Relaxed surfaces of Ti3NO (C2/m)

Miller indices refer to the conventional cell with roughly a = 5.1 Å, b = 8.9 Å, c = 5.1 Å, beta = 109.5°. A slab's termination, or an adsorbate's site, needn't be the most stable one. Unless it was free, the lattice is the bulk crystal's, which may come from another functional.

A (131) slab (8 N, 8 O and 24 Ti atoms), relaxed in r2SCAN:
40
Lattice="6.6551 0 0 2.6841 7.9904 0 0 0 21.1226" pbc="T T F"
O 1.702 1.623 7.237
N 3.035 5.641 7.245
N 4.447 2.95 7.281
O 5.783 6.937 7.282
Ti 3.654 1.05 7.545
Ti 2.481 3.638 7.474
Ti 4.913 4.951 7.517
Ti 7.773 6.276 7.536
Ti 3.746 7.579 7.501
Ti 6.408 2.293 7.555
Ti 4.346 2.961 9.441
Ti 5.752 6.979 9.448
Ti 5.67 0.284 9.486
Ti 1.707 1.628 9.517
Ti 3.04 5.655 9.476
N 7.708 6.294 9.513
N 3.693 0.98 9.552
O 6.338 2.318 9.568
Ti 7.078 4.317 9.568
O 5.049 4.962 9.561
O 5.731 0.301 11.555
Ti 3.707 0.991 11.606
N 1.721 1.639 11.571
Ti 6.399 2.335 11.637
N 7.045 4.315 11.61
Ti 5.058 4.955 11.647
O 3.049 5.647 11.562
Ti 7.675 6.293 11.555
Ti 2.346 3.63 11.675
Ti 3.752 7.649 11.681
Ti 5.661 0.326 13.567
Ti 1.76 1.569 13.578
Ti 4.352 3.031 13.622
Ti 6.981 4.334 13.587
Ti 3.185 5.658 13.606
Ti 5.617 6.971 13.648
O 2.315 3.672 13.841
N 3.651 7.66 13.842
O 3.712 0.996 13.886
N 5.063 4.969 13.878

A (131) slab with H added as an adsorbate (1 H, 8 N, 8 O and 24 Ti atoms), relaxed in r2SCAN with the first 20 atoms held:
41
Lattice="6.6551 0 0 2.6841 7.9904 0 0 0 21.1226" pbc="T T F"
O 1.702 1.623 5.987
N 4.447 2.95 6.031
N 3.035 5.641 5.995
O 5.783 6.937 6.032
Ti 2.481 3.638 6.224
Ti 3.654 1.05 6.295
Ti 6.408 2.293 6.305
Ti 4.913 4.951 6.267
Ti 7.773 6.276 6.286
Ti 3.746 7.579 6.251
Ti 5.67 0.284 8.236
Ti 4.346 2.961 8.191
Ti 3.04 5.655 8.226
Ti 5.752 6.979 8.198
N 3.693 0.98 8.302
Ti 1.707 1.628 8.267
O 6.338 2.318 8.318
Ti 7.078 4.317 8.318
O 5.049 4.962 8.311
N 7.708 6.294 8.263
O 5.733 0.297 10.302
N 1.718 1.639 10.323
O 3.045 5.65 10.313
Ti 7.661 6.296 10.317
Ti 3.7 0.995 10.35
Ti 6.397 2.33 10.388
Ti 2.35 3.625 10.423
N 7.047 4.309 10.354
Ti 5.056 4.954 10.393
Ti 3.754 7.649 10.429
Ti 5.651 0.326 12.307
Ti 1.753 1.567 12.329
Ti 6.975 4.325 12.325
Ti 4.361 3.021 12.37
Ti 3.191 5.652 12.352
H 7.71 6.315 12.377
Ti 5.621 6.97 12.395
O 3.707 0.999 12.639
O 2.312 3.666 12.589
N 5.061 4.961 12.634
N 3.647 7.658 12.588

A (131) slab (8 N, 8 O and 24 Ti atoms), relaxed in HSE06+D4 with the first 20 atoms held:
40
Lattice="6.6551 0 0 2.6841 7.9904 0 0 0 21.1226" pbc="T T F"
O 1.702 1.623 5.987
N 4.447 2.95 6.031
N 3.035 5.641 5.995
O 5.783 6.937 6.032
Ti 2.481 3.638 6.224
Ti 3.654 1.05 6.295
Ti 6.408 2.293 6.305
Ti 4.913 4.951 6.267
Ti 7.773 6.276 6.286
Ti 3.746 7.579 6.251
Ti 5.67 0.284 8.236
Ti 4.346 2.961 8.191
Ti 3.04 5.655 8.226
Ti 5.752 6.979 8.198
N 3.693 0.98 8.302
Ti 1.707 1.628 8.267
O 6.338 2.318 8.318
Ti 7.078 4.317 8.318
O 5.049 4.962 8.311
N 7.708 6.294 8.263
O 5.728 0.304 10.274
Ti 3.714 0.994 10.308
N 1.724 1.637 10.276
N 7.049 4.32 10.327
Ti 5.069 4.948 10.349
O 3.051 5.647 10.27
Ti 7.677 6.295 10.261
Ti 6.403 2.342 10.352
Ti 2.344 3.632 10.383
Ti 3.745 7.653 10.382
Ti 5.661 0.338 12.256
Ti 1.757 1.558 12.255
Ti 4.339 3.041 12.271
Ti 6.97 4.332 12.268
Ti 3.197 5.669 12.29
Ti 5.606 6.971 12.297
O 2.303 3.682 12.527
N 3.637 7.665 12.527
O 3.703 1.003 12.555
N 5.053 4.969 12.551

A (131) slab with H added as an adsorbate (1 H, 8 N, 8 O and 24 Ti atoms), relaxed in HSE06+D4 with the first 20 atoms held:
41
Lattice="6.6551 0 0 2.6841 7.9904 0 0 0 21.1226" pbc="T T F"
O 1.702 1.623 5.987
N 4.447 2.95 6.031
N 3.035 5.641 5.995
O 5.783 6.937 6.032
Ti 2.481 3.638 6.224
Ti 3.654 1.05 6.295
Ti 6.408 2.293 6.305
Ti 4.913 4.951 6.267
Ti 7.773 6.276 6.286
Ti 3.746 7.579 6.251
Ti 5.67 0.284 8.236
Ti 4.346 2.961 8.191
Ti 3.04 5.655 8.226
Ti 5.752 6.979 8.198
N 3.693 0.98 8.302
Ti 1.707 1.628 8.267
O 6.338 2.318 8.318
Ti 7.078 4.317 8.318
O 5.049 4.962 8.311
N 7.708 6.294 8.263
O 5.723 0.301 10.27
Ti 3.697 0.993 10.297
N 1.72 1.636 10.284
N 7.052 4.311 10.32
Ti 5.069 4.954 10.341
O 3.052 5.649 10.27
Ti 7.659 6.298 10.281
Ti 6.397 2.337 10.354
Ti 2.35 3.628 10.38
Ti 3.74 7.656 10.379
Ti 5.637 0.323 12.243
Ti 1.742 1.554 12.257
Ti 4.353 3.034 12.26
Ti 6.97 4.34 12.255
Ti 3.2 5.664 12.286
H 7.685 6.326 12.308
Ti 5.615 6.97 12.301
O 2.298 3.677 12.521
N 3.627 7.664 12.522
O 3.693 1.01 12.551
N 5.051 4.967 12.556
